Relaxed structures from a DFT study of CH3C(C)CHC(CH)CH3 adsorbed on Ru(0001)

They can include metastable forms and reference structures, such as a clean host or a free molecule. Learned potentials proposed many of the starting structures, and made any amorphous part.

A slab (C7H8Ru64), relaxed in rev-vdW-DF2 with the first 32 atoms held:
79
Lattice="10.8425 0 0 -5.4212 9.3898 0 0 0 25" pbc="T T F"
Ru 0 1.565 6
Ru 2.711 1.565 6
Ru 5.421 1.565 6
Ru 8.132 1.565 6
Ru -1.355 3.912 6
Ru 1.355 3.912 6
Ru 4.066 3.912 6
Ru 6.777 3.912 6
Ru -2.711 6.26 6
Ru 0 6.26 6
Ru 2.711 6.26 6
Ru 5.421 6.26 6
Ru -4.066 8.607 6
Ru -1.355 8.607 6
Ru 1.355 8.607 6
Ru 4.066 8.607 6
Ru 1.355 0.783 8.138
Ru 4.066 0.783 8.138
Ru 6.777 0.783 8.138
Ru 9.487 0.783 8.138
Ru 0 3.13 8.138
Ru 2.711 3.13 8.138
Ru 5.421 3.13 8.138
Ru 8.132 3.13 8.138
Ru -1.355 5.477 8.138
Ru 1.355 5.477 8.138
Ru 4.066 5.477 8.138
Ru 6.777 5.477 8.138
Ru -2.711 7.825 8.138
Ru 0 7.825 8.138
Ru 2.711 7.825 8.138
Ru 5.421 7.825 8.138
Ru 0.005 6.278 10.236
Ru 1.351 8.61 10.249
Ru 0.014 1.563 10.274
Ru 2.711 1.566 10.274
Ru 5.43 1.555 10.262
Ru 8.132 1.558 10.27
Ru -1.351 3.915 10.278
Ru 1.363 3.906 10.266
Ru 4.073 3.908 10.269
Ru 6.784 3.906 10.263
Ru -2.703 6.259 10.273
Ru 2.721 6.251 10.28
Ru 5.431 6.254 10.272
Ru -4.061 8.601 10.275
Ru -1.346 8.608 10.264
Ru 4.07 8.602 10.284
Ru 1.362 0.778 12.328
Ru 4.04 0.788 12.329
Ru 9.531 0.806 12.325
Ru 0.002 3.085 12.321
Ru 2.725 3.114 12.323
Ru 5.434 3.118 12.332
Ru 8.122 3.109 12.33
Ru 4.114 5.449 12.332
Ru 6.784 5.469 12.325
Ru -2.724 7.845 12.329
Ru 5.452 7.818 12.327
Ru 6.778 0.869 12.402
Ru 1.391 5.425 12.384
Ru -1.373 5.452 12.365
Ru 2.792 7.793 12.43
Ru -0.043 7.827 12.485
C 1.329 8.722 13.646
C 0.013 6.285 13.822
H -0.959 5.779 14.231
C 1.178 5.845 14.543
C 2.287 8.164 14.55
C 2.317 6.737 14.667
H 8.761 0.61 14.99
H 0.344 3.957 15.203
H 3.183 6.317 15.195
C 3.191 8.996 15.422
H 2.087 4.138 15.515
C 1.125 4.674 15.498
H 4.173 8.516 15.55
H 2.735 9.122 16.42
H 0.909 5.025 16.523

A slab (C7H8Ru64), relaxed in rev-vdW-DF2 with the first 32 atoms held:
79
Lattice="10.8425 0 0 -5.4212 9.3898 0 0 0 25" pbc="T T F"
Ru 0 1.565 6
Ru 2.711 1.565 6
Ru 5.421 1.565 6
Ru 8.132 1.565 6
Ru -1.355 3.912 6
Ru 1.355 3.912 6
Ru 4.066 3.912 6
Ru 6.777 3.912 6
Ru -2.711 6.26 6
Ru 0 6.26 6
Ru 2.711 6.26 6
Ru 5.421 6.26 6
Ru -4.066 8.607 6
Ru -1.355 8.607 6
Ru 1.355 8.607 6
Ru 4.066 8.607 6
Ru 1.355 0.783 8.138
Ru 4.066 0.783 8.138
Ru 6.777 0.783 8.138
Ru 9.487 0.783 8.138
Ru 0 3.13 8.138
Ru 2.711 3.13 8.138
Ru 5.421 3.13 8.138
Ru 8.132 3.13 8.138
Ru -1.355 5.477 8.138
Ru 1.355 5.477 8.138
Ru 4.066 5.477 8.138
Ru 6.777 5.477 8.138
Ru -2.711 7.825 8.138
Ru 0 7.825 8.138
Ru 2.711 7.825 8.138
Ru 5.421 7.825 8.138
Ru 2.702 1.561 10.225
Ru 0.018 1.559 10.27
Ru 5.437 1.563 10.266
Ru 8.139 1.562 10.269
Ru -1.359 3.912 10.274
Ru 1.351 3.905 10.266
Ru 4.066 3.909 10.27
Ru 6.778 3.912 10.276
Ru -2.7 6.248 10.278
Ru 0.001 6.261 10.277
Ru 2.725 6.252 10.27
Ru 5.426 6.258 10.252
Ru -4.058 8.617 10.275
Ru -1.352 8.594 10.269
Ru 1.363 8.603 10.268
Ru 4.077 8.603 10.266
Ru 4.119 0.755 12.34
Ru 6.82 0.762 12.328
Ru 9.503 0.781 12.338
Ru -0.039 3.144 12.332
Ru 8.151 3.117 12.328
Ru -1.355 5.478 12.334
Ru 1.326 5.489 12.322
Ru 6.799 5.491 12.326
Ru -2.714 7.781 12.327
Ru 0.007 7.817 12.326
Ru 2.724 7.831 12.328
Ru 5.429 7.837 12.333
Ru 1.318 0.752 12.433
Ru 5.473 3.119 12.438
Ru 2.695 3.215 12.45
Ru 4.044 5.481 12.39
C 2.691 1.585 13.628
C 3.579 4.246 14.027
C 3.788 1.215 14.466
C 4.797 3.595 14.528
C 4.891 2.17 14.601
H 2.975 4.797 14.771
H 5.923 5.397 15.004
H 5.775 1.777 15.12
H -2.443 8.721 15.147
C 5.737 4.39 15.414
C 3.734 0.071 15.45
H 6.703 3.88 15.539
H -0.713 8.954 15.528
H 5.279 4.516 16.412
H 3.464 0.449 16.453

A slab (C7H8Ru64), relaxed in rev-vdW-DF2 with the first 32 atoms held:
79
Lattice="10.8425 0 0 -5.4212 9.3898 0 0 0 25" pbc="T T F"
Ru 0 1.565 6
Ru 2.711 1.565 6
Ru 5.421 1.565 6
Ru 8.132 1.565 6
Ru -1.355 3.912 6
Ru 1.355 3.912 6
Ru 4.066 3.912 6
Ru 6.777 3.912 6
Ru -2.711 6.26 6
Ru 0 6.26 6
Ru 2.711 6.26 6
Ru 5.421 6.26 6
Ru -4.066 8.607 6
Ru -1.355 8.607 6
Ru 1.355 8.607 6
Ru 4.066 8.607 6
Ru 1.355 0.783 8.138
Ru 4.066 0.783 8.138
Ru 6.777 0.783 8.138
Ru 9.487 0.783 8.138
Ru 0 3.13 8.138
Ru 2.711 3.13 8.138
Ru 5.421 3.13 8.138
Ru 8.132 3.13 8.138
Ru -1.355 5.477 8.138
Ru 1.355 5.477 8.138
Ru 4.066 5.477 8.138
Ru 6.777 5.477 8.138
Ru -2.711 7.825 8.138
Ru 0 7.825 8.138
Ru 2.711 7.825 8.138
Ru 5.421 7.825 8.138
Ru 0.006 6.264 10.244
Ru 2.722 6.264 10.244
Ru 5.444 6.256 10.225
Ru 0.006 1.549 10.254
Ru 2.706 1.549 10.257
Ru 5.417 1.563 10.266
Ru 8.142 1.56 10.26
Ru -1.346 3.908 10.266
Ru 1.363 3.914 10.266
Ru 4.056 3.914 10.274
Ru 6.778 3.911 10.28
Ru -2.71 6.254 10.274
Ru -4.06 8.605 10.284
Ru -1.345 8.604 10.277
Ru 1.36 8.592 10.271
Ru 4.069 8.602 10.275
Ru 1.349 0.736 12.328
Ru 4.077 0.756 12.323
Ru 6.772 0.784 12.324
Ru 9.473 0.767 12.322
Ru 5.454 3.108 12.329
Ru 8.092 3.097 12.321
Ru 6.746 5.47 12.321
Ru -2.717 7.815 12.326
Ru 5.411 7.799 12.325
Ru 0.015 7.857 12.334
Ru 2.698 7.853 12.339
Ru -0.044 3.106 12.385
Ru 2.722 3.06 12.45
Ru -1.363 5.496 12.356
Ru 4.054 5.511 12.392
Ru 1.335 5.484 12.533
C 2.809 4.772 13.732
C 0.036 4.694 13.893
H -0.882 5.267 14.293
C 1.569 2.87 14.638
C 0.232 3.44 14.561
C 2.795 3.622 14.577
H 4.907 3.606 15.029
H 1.63 1.895 15.138
H -1.816 3.206 15.231
C 3.961 3.22 15.441
H -0.788 1.779 15.503
H 4.032 2.125 15.525
C -0.802 2.88 15.51
H -0.597 3.219 16.541
H 3.837 3.638 16.456
